Relaxed structures from a DFT study of cyclo[CCCHCHCH] adsorbed on Mo(111)

They can include metastable forms and reference structures, such as a clean host or a free molecule. Learned potentials proposed many of the starting structures, and made any amorphous part.

A slab (C5H3Mo84), relaxed in rev-vdW-DF2 with the first 42 atoms held:
92
Lattice="11.7814 0 0 -5.8907 10.203 0 0 0 27.5" pbc="T T F"
Mo 9.257 0.486 6
Mo 1.683 1.943 6
Mo 5.891 3.401 6
Mo -1.683 4.859 6
Mo 2.525 6.316 6
Mo 6.732 7.774 6
Mo -0.841 9.231 6
Mo 6.732 0.972 6.909
Mo -0.841 2.429 6.909
Mo 3.366 3.887 6.909
Mo 7.574 5.344 6.909
Mo 0 6.802 6.909
Mo 4.208 8.26 6.909
Mo -3.366 9.717 6.909
Mo 0 0 7.818
Mo 4.208 1.458 7.818
Mo 8.415 2.915 7.818
Mo 0.842 4.373 7.818
Mo 5.049 5.83 7.818
Mo -2.525 7.288 7.818
Mo 1.683 8.745 7.818
Mo 9.257 0.486 8.727
Mo 1.683 1.943 8.727
Mo 5.891 3.401 8.727
Mo -1.683 4.859 8.727
Mo 2.525 6.316 8.727
Mo 6.732 7.774 8.727
Mo -0.841 9.231 8.727
Mo 6.732 0.972 9.636
Mo -0.841 2.429 9.636
Mo 3.366 3.887 9.636
Mo 7.574 5.344 9.636
Mo 0 6.802 9.636
Mo 4.208 8.26 9.636
Mo -3.366 9.717 9.636
Mo 0 0 10.545
Mo 4.208 1.458 10.545
Mo 8.415 2.915 10.545
Mo 0.842 4.373 10.545
Mo 5.049 5.83 10.545
Mo -2.525 7.288 10.545
Mo 1.683 8.745 10.545
Mo 9.253 0.485 11.459
Mo 1.688 1.941 11.464
Mo 5.892 3.4 11.465
Mo -1.679 4.868 11.463
Mo 2.521 6.317 11.467
Mo 6.734 7.776 11.468
Mo -0.848 9.228 11.471
Mo 6.726 0.965 12.394
Mo -0.835 2.429 12.386
Mo 3.369 3.891 12.402
Mo 7.572 5.342 12.395
Mo -0.003 6.805 12.408
Mo 4.209 8.257 12.396
Mo -3.361 9.71 12.404
Mo 11.775 0 13.283
Mo 4.204 1.443 13.284
Mo 8.418 2.922 13.278
Mo 0.848 4.369 13.288
Mo 5.041 5.832 13.294
Mo -2.526 7.292 13.303
Mo 1.663 8.739 13.281
Mo 9.27 0.478 14.264
Mo 1.723 1.953 14.276
Mo 5.871 3.416 14.282
Mo -1.698 4.858 14.269
Mo 2.522 6.36 14.281
Mo 6.723 7.757 14.277
Mo -0.813 9.265 14.318
Mo 6.789 1.04 15.013
Mo -0.83 2.429 15.001
Mo 3.375 3.904 15.032
Mo 7.564 5.338 15.028
Mo 4.2 8.271 15.031
Mo 0.007 6.713 15.059
Mo -3.459 9.715 15.053
Mo 8.444 2.927 15.745
Mo 11.742 0.008 15.754
Mo 4.297 1.444 15.784
Mo 0.839 4.339 15.753
Mo 5.043 5.836 15.75
Mo -2.537 7.283 15.779
Mo 1.648 8.847 15.787
C -0.624 8.31 16.466
C -1.791 9.321 16.464
C 0.207 8.686 17.618
C -1.544 10.198 17.616
H 3.561 0.574 18.118
H 0.894 7.994 18.121
C -0.35 9.812 18.261
H 5.911 0.038 19.193

A slab (C5H3Mo84), relaxed in rev-vdW-DF2 with the first 42 atoms held:
92
Lattice="11.7814 0 0 -5.8907 10.203 0 0 0 27.5" pbc="T T F"
Mo 9.257 0.486 6
Mo 1.683 1.943 6
Mo 5.891 3.401 6
Mo -1.683 4.859 6
Mo 2.525 6.316 6
Mo 6.732 7.774 6
Mo -0.841 9.231 6
Mo 6.732 0.972 6.909
Mo -0.841 2.429 6.909
Mo 3.366 3.887 6.909
Mo 7.574 5.344 6.909
Mo 0 6.802 6.909
Mo 4.208 8.26 6.909
Mo -3.366 9.717 6.909
Mo 0 0 7.818
Mo 4.208 1.458 7.818
Mo 8.415 2.915 7.818
Mo 0.842 4.373 7.818
Mo 5.049 5.83 7.818
Mo -2.525 7.288 7.818
Mo 1.683 8.745 7.818
Mo 9.257 0.486 8.727
Mo 1.683 1.943 8.727
Mo 5.891 3.401 8.727
Mo -1.683 4.859 8.727
Mo 2.525 6.316 8.727
Mo 6.732 7.774 8.727
Mo -0.841 9.231 8.727
Mo 6.732 0.972 9.636
Mo -0.841 2.429 9.636
Mo 3.366 3.887 9.636
Mo 7.574 5.344 9.636
Mo 0 6.802 9.636
Mo 4.208 8.26 9.636
Mo -3.366 9.717 9.636
Mo 0 0 10.545
Mo 4.208 1.458 10.545
Mo 8.415 2.915 10.545
Mo 0.842 4.373 10.545
Mo 5.049 5.83 10.545
Mo -2.525 7.288 10.545
Mo 1.683 8.745 10.545
Mo 9.264 0.497 11.463
Mo 1.683 1.942 11.466
Mo 5.896 3.394 11.473
Mo -1.685 4.861 11.473
Mo 2.523 6.316 11.454
Mo 6.728 7.772 11.468
Mo -0.848 9.229 11.463
Mo 6.732 0.962 12.404
Mo -0.839 2.43 12.41
Mo 3.374 3.874 12.373
Mo 7.57 5.336 12.417
Mo -0.019 6.803 12.375
Mo 4.214 8.272 12.375
Mo -3.369 9.708 12.394
Mo 1.678 8.758 13.242
Mo 4.211 1.449 13.297
Mo 8.415 2.913 13.313
Mo 0.838 4.383 13.289
Mo 5.04 5.832 13.291
Mo -2.523 7.278 13.304
Mo 5.876 10.197 13.298
Mo 2.517 6.325 14.104
Mo 9.235 0.477 14.258
Mo 1.664 1.935 14.269
Mo 5.906 3.384 14.291
Mo -1.673 4.841 14.283
Mo 6.725 7.75 14.275
Mo -0.828 9.226 14.261
Mo -0.831 2.424 15.044
Mo 3.361 3.882 14.984
Mo 7.566 5.325 15.049
Mo 4.198 8.268 15.046
Mo -3.373 9.703 15.015
Mo 6.731 0.945 15.059
Mo -0.005 6.811 15.052
Mo 4.192 1.435 15.743
Mo 0.021 0.024 15.752
Mo 8.423 2.909 15.76
Mo 0.965 4.513 15.785
Mo 4.858 5.863 15.78
Mo -2.573 7.288 15.754
Mo 1.701 8.659 15.887
C 1.657 6.48 16.778
C 3.094 6.981 16.775
C 0.948 7.333 17.718
C 3.124 8.089 17.714
H -0.084 7.19 18.038
H 4.024 8.619 18.029
C 1.82 8.335 18.241
H 1.557 9.097 18.973
